Relaxed structures from a DFT study of the gas-phase oxygen transfer Ru(C6H6) + N2O → RuO(C6H6) + N2

They can include metastable forms and fragments. Learned potentials proposed many of the starting structures.

A free molecule (6 C, 6 H, 1 O and 1 Ru atoms, singlet), relaxed in ωB97X-D3(BJ):
14
pbc="F F F"
Ru 1.241 0.346 -0.221
C -0.828 1.29 0.09
H -1.095 2.348 0.068
C -0.743 0.563 -1.123
H -0.962 1.06 -2.069
C -0.3 -0.791 -1.12
H -0.197 -1.337 -2.06
C 0.084 -1.4 0.11
H 0.484 -2.416 0.117
C 0.016 -0.65 1.318
H 0.384 -1.086 2.248
C -0.452 0.685 1.305
H -0.426 1.276 2.222
O 2.794 0.112 -0.887

The products' complex (6 C, 6 H, 2 N, 1 O and 1 Ru atoms, triplet), relaxed in ωB97X-D3(BJ):
16
pbc="F F F"
Ru 0.806 0.097 -0.636
C -1.269 -0.517 -0.985
H -1.674 -0.721 -1.978
C -1.369 0.789 -0.436
H -1.893 1.583 -0.97
C -0.775 1.034 0.829
H -0.789 2.044 1.244
C -0.104 0.005 1.529
H 0.393 0.236 2.474
C -0.005 -1.304 0.989
H 0.506 -2.096 1.536
C -0.595 -1.556 -0.277
H -0.496 -2.54 -0.738
N 2.417 1.344 -0.304
N 3.271 2.006 -0.128
O 1.576 -0.403 -2.149

The reactants' complex (6 C, 6 H, 2 N, 1 O and 1 Ru atoms, triplet), relaxed in ωB97X-D3(BJ):
16
pbc="F F F"
Ru -0.397 0.011 0.885
C 0.418 -1.636 -0.469
H 0.665 -2.665 -0.201
C 1.393 -0.615 -0.345
H 2.396 -0.849 0.014
C 1.032 0.73 -0.64
H 1.758 1.529 -0.477
C -0.271 1.053 -1.116
H -0.532 2.088 -1.342
C -1.238 0.025 -1.237
H -2.254 0.264 -1.555
C -0.896 -1.313 -0.903
H -1.657 -2.094 -0.951
N -0.953 0.342 2.799
N -0.062 1.115 2.522
O 0.598 2.014 3.015

The reactants' complex (6 C, 6 H, 2 N, 1 O and 1 Ru atoms, triplet), relaxed in ωB97X-D3(BJ):
16
pbc="F F F"
Ru 0.803 0.156 -0.224
C -0.916 1.205 0.57
H -0.956 2.26 0.846
C -0.461 0.244 1.531
H -0.161 0.581 2.525
C -0.355 -1.126 1.184
H 0.012 -1.855 1.909
C -0.609 -1.51 -0.157
H -0.42 -2.536 -0.476
C -1.062 -0.552 -1.114
H -1.212 -0.862 -2.15
C -1.268 0.8 -0.742
H -1.593 1.535 -1.48
N 2.575 -0.244 -1.467
N 3.122 0.611 -0.868
O 2.501 1.294 0.112
